Relaxed structures: amorphous Fe62Ti14Co13Nb11

A learned potential made each cell by melting and quenching, and DFT then relaxed it at 0 K.

A cell of the glass, with its volume free (13 Co, 62 Fe, 11 Nb and 14 Ti atoms), relaxed in r2SCAN:
100
Lattice="10.9471 0 0 0 10.9471 0 0 0 10.9471" pbc="T T T"
Co 0.022 4.302 0.14
Fe 7.012 4.213 0.349
Nb 3.467 9.262 0.532
Ti 2.318 5.071 0.662
Fe 6.014 9.385 0.67
Fe 8.283 10.141 0.682
Co 10.692 2.151 0.756
Co 4.432 0.826 0.939
Ti 8.87 5.898 0.854
Fe 6.337 6.651 0.911
Fe 4.044 6.99 1.312
Ti 10.572 10.672 1.287
Fe 1.95 0.672 1.399
Fe 4.822 4.729 1.573
Fe 1.649 7.578 1.636
Co 8.574 1.289 1.76
Fe 10.209 8.183 1.85
Nb 6.278 2.552 2.004
Fe 3.424 2.733 2.094
Fe 0.19 5.731 2.162
Fe 1.118 3.336 2.357
Fe 6.499 10.92 2.398
Nb 9.285 3.578 2.544
Nb 7.725 8.201 2.459
Fe 3.871 10.356 2.771
Fe 7.018 5.167 2.909
Fe 1.462 9.734 2.926
Fe 5.297 8.473 2.96
Fe 2.568 5.401 3.053
Fe 8.992 10.478 3.266
Fe 10.826 1.497 3.397
Co 4.99 6.268 3.515
Fe 9.202 6.307 3.54
Fe 3.079 7.896 3.618
Fe 2.223 1.136 3.793
Co 4.895 1.197 3.817
Fe 4.557 3.915 3.834
Ti 0.556 7.54 4.263
Fe 6.596 2.724 4.393
Co 2.151 3.334 4.52
Ti 0.27 4.753 4.653
Fe 9.109 8.627 4.742
Ti 6.546 9.819 4.666
Nb 7.042 7.002 5.133
Ti 8.484 1.278 5.151
Nb 8.446 4.299 5.161
Nb 0.093 10.526 5.151
Nb 3.475 10.278 5.281
Ti 3.175 5.69 5.469
Fe 5.795 4.938 5.557
Co 10.608 2.545 5.692
Fe 4.545 7.875 5.657
Ti 4.076 2.498 5.897
Fe 9.469 6.602 6.022
Fe 5.934 0.709 6.056
Fe 2.066 8.307 6.146
Fe 1.658 1.471 6.238
Fe 8.351 10.099 6.599
Fe 6.7 2.923 6.709
Fe 0.803 6.38 6.711
Fe 10.488 8.617 6.843
Fe 1.873 4.074 6.926
Co 10.249 4.639 7.172
Fe 5.797 9.487 7.29
Fe 7.676 5.157 7.417
Fe 3.741 0.229 7.536
Co 10.084 0.596 7.509
Fe 8.935 2.781 7.517
Fe 5.448 6.779 7.559
Co 2.971 6.333 7.845
Ti 7.767 7.935 7.831
Nb 4.835 4.338 7.936
Ti 1.329 10.461 7.868
Co 7.479 0.905 7.959
Ti 3.539 8.747 8.293
Fe 5.304 1.665 8.382
Fe 2.923 2.234 8.354
Nb 0.396 2.697 8.607
Fe 9.637 6.647 8.65
Fe 1.016 7.894 8.567
Co 0.689 5.474 9.021
Fe 7.001 3.212 9.158
Fe 2.618 4.389 9.308
Nb 9.874 9.462 9.376
Fe 7.321 9.978 9.352
Fe 9.169 4.355 9.522
Fe 7.132 5.929 9.558
Fe 5.065 10.507 9.606
Fe 5.616 7.986 9.714
Fe 2.868 0.361 9.924
Fe 0.491 0.601 9.988
Ti 8.956 1.496 10.018
Fe 2.658 7.093 10.13
Fe 4.711 5.675 10.16
Ti 4.556 2.969 10.518
Fe 8.11 7.965 10.618
Fe 1.183 9.259 10.577
Fe 6.599 1.058 10.807
Fe 0.069 6.952 10.773
Fe 2.043 2.551 10.891

A cell of the glass, with its volume free (13 Co, 62 Fe, 11 Nb and 14 Ti atoms), relaxed in r2SCAN:
100
Lattice="10.9449 0 0 0 10.9449 0 0 0 10.9449" pbc="T T T"
Ti 1.45 9.292 0.025
Fe 2.533 1.078 0.165
Nb 5.115 1.205 0.208
Ti 1.69 6.022 0.211
Co 9.74 2.393 0.505
Fe 10.037 10.21 0.539
Fe 5.682 3.695 0.661
Ti 9.798 5.53 0.671
Fe 7.056 5.806 0.805
Ti 4.49 5.984 0.933
Nb 8.398 8.095 0.985
Fe 3.613 10.001 1.304
Fe 5.669 8.307 1.415
Fe 7.77 10.582 1.36
Fe 7.42 2.003 1.629
Nb 2.991 3.362 1.585
Fe 0.754 1.358 1.714
Fe 0.071 7.874 1.746
Fe 0.21 3.87 1.82
Fe 2.641 7.776 2.169
Fe 8.185 4.152 2.298
Co 1.326 10.106 2.252
Fe 5.537 10.664 2.503
Co 5.278 2.137 2.594
Fe 3.056 1.075 2.834
Fe 5.592 4.58 2.844
Fe 9.231 6.334 2.84
Co 6.877 6.541 3.042
Fe 3.249 5.347 3.123
Nb 9.682 1.977 3.184
Fe 7.298 8.885 3.219
Ti 0.9 5.905 3.315
Nb 9.793 9.816 3.262
Fe 4.853 7.725 3.495
Fe 1.438 2.966 3.679
Fe 7.448 0.474 3.792
Fe 10.08 4.308 4.137
Fe 0.913 8.474 4.058
Nb 3.282 9.78 4.126
Fe 0.843 0.36 4.318
Fe 3.889 3.236 4.318
Ti 6.615 2.874 4.413
Fe 4.864 0.945 4.628
Fe 2.836 7.078 4.655
Fe 7.854 5.035 4.786
Co 5.85 9.778 4.898
Ti 9.521 7.222 5.055
Fe 9.451 0.567 5.267
Nb 5.043 5.468 5.254
Fe 6.847 7.569 5.255
Fe 8.227 9.588 5.444
Fe 0.148 2.545 5.642
Fe 2.15 4.555 5.581
Ti 2.55 1.553 5.759
Fe 4.629 8.149 5.973
Ti 8.657 2.676 6.118
Fe 0.985 6.903 6.096
Fe 6.822 0.549 6.216
Co 2.435 8.907 6.332
Ti 10.935 9.42 6.287
Nb 10.506 4.783 6.647
Fe 5.152 2.155 6.717
Co 7.876 6.282 6.804
Fe 4.309 10.62 6.807
Co 6.305 4.133 6.999
Fe 3.213 6.479 6.971
Co 0.23 0.801 7.109
Co 8.82 8.476 7.328
Fe 3.816 4.127 7.538
Ti 6.542 8.975 7.637
Fe 5.645 6.449 7.682
Ti 8.837 0.107 7.779
Fe 1.312 3.062 7.925
Fe 10.348 6.954 7.912
Fe 8.345 4.465 7.999
Fe 1.874 10.439 8.034
Co 7.456 2.114 8.14
Co 1.572 5.347 8.349
Fe 4.19 8.493 8.346
Fe 5.901 0.366 8.615
Ti 3.337 1.602 8.612
Fe 9.858 2.583 8.583
Ti 1.722 7.859 8.601
Fe 10.526 9.505 8.902
Fe 5.544 2.836 9.133
Fe 3.722 6.174 9.321
Fe 10.445 4.82 9.382
Nb 8.171 6.624 9.363
Co 5.812 5.069 9.58
Fe 8.236 9.434 9.732
Fe 3.618 10.317 9.693
Nb 0.312 0.908 9.79
Fe 3.44 3.849 10.029
Fe 5.921 7.471 10.027
Fe 7.99 0.927 10.166
Fe 10.524 7.57 10.319
Nb 7.92 3.623 10.359
Fe 1.044 3.275 10.516
Fe 5.908 9.809 10.552
Fe 3.676 8.11 10.773

A cell of the glass, with its volume free (13 Co, 62 Fe, 11 Nb and 14 Ti atoms), relaxed in r2SCAN:
100
Lattice="10.9413 0 0 0 10.9413 0 0 0 10.9413" pbc="T T T"
Fe 6.853 6.981 0.028
Fe 2.754 9.296 0.071
Co 5.808 4.628 0.503
Ti 4.537 7.227 0.531
Fe 2.133 7.161 0.822
Co 1.162 0.006 0.861
Fe 5.39 1.584 0.91
Ti 8.166 2.551 1.035
Fe 1.552 4.261 0.981
Nb 7.519 10.751 1.245
Fe 9.954 9.366 1.334
Co 2.726 1.989 1.411
Fe 0.21 2.16 1.713
Fe 3.987 3.999 1.736
Nb 8.175 5.162 1.69
Nb 10.911 6.655 1.716
Fe 5.866 8.93 1.686
Fe 3.795 10.569 1.825
Nb 8.156 7.749 2.184
Fe 1.453 9.075 2.385
Co 5.647 6.147 2.486
Fe 10.582 4.23 2.552
Fe 6.281 3.51 2.679
Ti 2.717 5.969 2.825
Ti 9.952 0.316 2.926
Co 1.691 0.745 3.035
Fe 3.862 8.363 3.013
Fe 7.089 1.334 3.329
Nb 4.282 1.813 3.497
Fe 8.638 3.228 3.643
Fe 2.03 3.4 3.558
Co 7.941 9.887 3.564
Fe 10.313 8.436 3.68
Fe 5.5 10.439 3.655
Fe 6.192 8.022 3.919
Fe 4.511 4.434 4.027
Fe 9.255 5.999 4.002
Fe 10.902 2.349 4.337
Fe 3.128 10.296 4.293
Nb 6.999 5.39 4.636
Ti 0.319 5.346 4.686
Co 0.699 10.247 4.686
Fe 4.46 6.705 4.771
Nb 1.956 7.871 5.019
Fe 8.234 7.936 5.082
Fe 8.618 1.293 5.19
Fe 2.165 1.373 5.265
Fe 6.318 2.857 5.272
Fe 2.644 5.299 5.429
Fe 9.457 10.027 5.532
Fe 7.008 10.569 5.702
Fe 3.606 3.122 5.821
Nb 4.826 9 5.888
Fe 10.536 7.908 6.068
Ti 4.695 0.804 6.278
Fe 1.115 3.448 6.368
Nb 9.258 3.401 6.368
Fe 5.042 4.986 6.382
Ti 0.106 0.895 6.507
Fe 8.939 6.11 6.56
Fe 2.152 10.147 6.594
Fe 6.384 6.975 6.704
Fe 3.726 7.092 7.135
Fe 0.688 5.838 7.163
Co 8.14 8.684 7.335
Fe 6.911 1.822 7.461
Fe 7.212 4.409 7.564
Ti 8.735 0.392 7.819
Fe 4.958 3.097 7.802
Ti 2.957 4.82 7.919
Fe 1.463 8.158 7.867
Fe 10.497 9.706 7.92
Nb 2.522 1.763 7.969
Fe 6.38 10.278 8.067
Fe 10.048 7.42 8.427
Fe 10.786 2.308 8.474
Nb 3.682 9.814 8.515
Fe 9.755 4.938 8.641
Fe 7.78 6.674 8.686
Fe 5.712 8.101 8.84
Co 5.05 1.092 9.033
Fe 8.593 2.711 9.138
Ti 5.413 5.534 9.078
Co 1.232 10.806 9.111
Fe 1.217 4.015 9.255
Co 3.104 7.399 9.38
Fe 6.325 2.997 9.813
Fe 0.81 6.236 9.843
Co 7.281 0.785 9.929
Ti 8.234 9.088 9.93
Co 7.868 4.777 10.114
Ti 3.725 3.097 10.237
Ti 0.384 8.738 10.321
Fe 3.245 0.597 10.455
Fe 1.247 2.022 10.453
Fe 5.417 10.066 10.527
Ti 9.959 0.648 10.552
Fe 3.161 5.383 10.582
Fe 9.333 6.694 10.65
Fe 10.264 3.874 10.871
